Relaxed structures: PbTiO3/CaSnO3 on LaAl0.25Sc0.75O3(001)

Each layer is strained to the substrate's lattice, and an alloy is one ordered cell. In a superlattice, the layers' middles were held while the interfaces relaxed.

Bulk CaSnO3, strained in its (001) plane, started from a⁻a⁻c⁺ tilts (CaSnO3), relaxed in r2SCAN:
{"group": "Pnma", "cell": {"a": 5.64, "b": 7.856, "c": 5.64}, "sites": [["Ca", "4c", 0.0481, 0.75, 0.4889], ["O", "4c", 0.0382, 0.25, 0.1033], ["O", "8d", 0.2024, 0.0535, 0.7008], ["Sn", "4a", 0, 0, 0]]}

Bulk CaSnO3, strained in its (001) plane, started from a⁻a⁻c⁻ tilts (CaSnO3), relaxed in r2SCAN:
{"group": "C2/c", "cell": {"a": 9.703, "b": 5.64, "c": 5.64, "beta": 125.51}, "sites": [["Ca", "4e", 0, 0.2714, 0.25], ["O", "4e", 0, 0.1405, 0.75], ["O", "8f", 0.1885, 0.4995, 0.6881], ["Sn", "4c", 0.25, 0.25, 0]]}

A superlattice of the two layers (11 Ca, 72 O, 13 Pb, 11 Sn and 13 Ti atoms), relaxed in r2SCAN:
120
Lattice="5.64 0 0 0 5.64 0 0 0 46.8826" pbc="T T T"
Ti 2.775 2.75 0.108
Sn 0.005 5.597 0.075
O 4.032 1.305 0.377
O 4.364 4.05 0.393
Ca 5.594 2.587 1.932
Ca 2.861 5.363 1.932
O 0.545 0.204 2.018
O 2.323 2.97 1.964
O 3.93 1.118 3.521
O 4.513 3.947 3.514
Sn 2.829 2.812 3.948
Sn 5.623 0.002 3.956
O 1.682 4.486 4.344
O 1.132 1.674 4.365
Ca 2.748 0.268 5.888
O 3.411 2.598 5.902
Ca 0.067 3.09 5.897
O 5.046 5.416 5.904
O 1.133 1.679 7.436
O 1.687 4.499 7.436
Sn 0 0 7.856
Sn 2.82 2.82 7.856
O 3.953 1.141 8.277
O 4.507 3.961 8.277
O 0.583 0.215 9.82
Ca 5.577 2.549 9.82
O 2.237 3.035 9.82
Ca 2.883 5.369 9.82
O 3.953 1.141 11.364
O 4.507 3.961 11.364
Sn 0 0 11.785
Sn 2.82 2.82 11.785
O 1.133 1.679 12.205
O 1.687 4.499 12.205
Ca 2.757 0.271 13.749
O 3.403 2.605 13.749
Ca 0.063 3.091 13.749
O 5.057 5.425 13.749
O 1.132 1.676 15.273
O 1.684 4.502 15.297
Sn 5.633 0.008 15.707
Sn 2.817 2.817 15.704
O 3.944 1.14 16.131
O 4.501 3.967 16.14
O 0.565 0.237 17.664
Ca 5.566 2.572 17.699
O 2.234 3.013 17.657
Ca 2.864 5.358 17.669
O 3.938 1.153 19.234
O 4.462 3.987 19.251
Sn 5.631 0.008 19.619
Sn 2.78 2.806 19.623
O 1.657 4.496 19.925
O 1.052 1.74 20.034
O 3.251 2.756 21.627
O 5.319 5.46 21.646
Pb 2.781 0.144 21.669
Ca 0.006 3.056 21.724
O 1.291 1.444 23.319
O 1.461 4.185 23.357
Ti 5.615 0.168 23.53
Ti 2.865 2.977 23.524
O 4.181 1.31 23.703
O 4.292 4.112 23.712
Pb 2.833 0.258 25.53
O 2.653 2.699 25.488
Pb 0.041 3.077 25.498
O 0.177 5.534 25.487
O 4.225 1.328 27.334
O 4.238 4.156 27.333
Ti 0.012 0.149 27.433
Ti 2.832 2.972 27.432
O 1.406 4.148 27.547
O 1.425 1.325 27.551
Pb 2.824 0.191 29.4
O 2.963 2.736 29.381
Pb 0.021 3.011 29.396
O 5.499 5.556 29.382
O 1.41 1.41 31.216
O 1.41 4.23 31.216
Ti 0 0 31.327
Ti 2.82 2.82 31.327
O 4.23 1.41 31.438
O 4.23 4.23 31.438
O 0.146 0 33.272
Pb 2.839 0.001 33.272
O 2.674 2.82 33.272
Pb 5.621 2.821 33.272
O 4.23 1.41 35.105
O 4.23 4.23 35.105
Ti 0 0 35.216
Ti 2.82 2.82 35.216
O 1.41 1.41 35.327
O 1.41 4.23 35.327
O 5.494 0 37.16
Pb 0.019 2.819 37.16
O 2.966 2.82 37.16
Pb 2.801 5.639 37.16
O 1.402 1.493 39
O 1.415 4.315 38.997
Ti 2.832 2.693 39.11
Ti 5.63 5.515 39.094
O 4.233 1.477 39.197
O 4.229 4.3 39.196
Pb 0.028 2.574 41.04
Pb 2.802 5.381 41.042
O 0.138 0.12 41.054
O 2.68 2.95 41.052
O 4.247 1.507 42.874
O 4.22 4.321 42.884
Ti 2.843 2.68 43.03
Ti 5.621 5.51 42.984
O 1.397 1.521 43.103
O 1.414 4.337 43.114
O 5.432 0.142 44.929
Pb 0.007 2.654 44.893
Pb 2.793 5.427 44.909
O 3.02 2.914 44.962
O 1.245 1.661 46.744
O 1.659 4.424 46.744
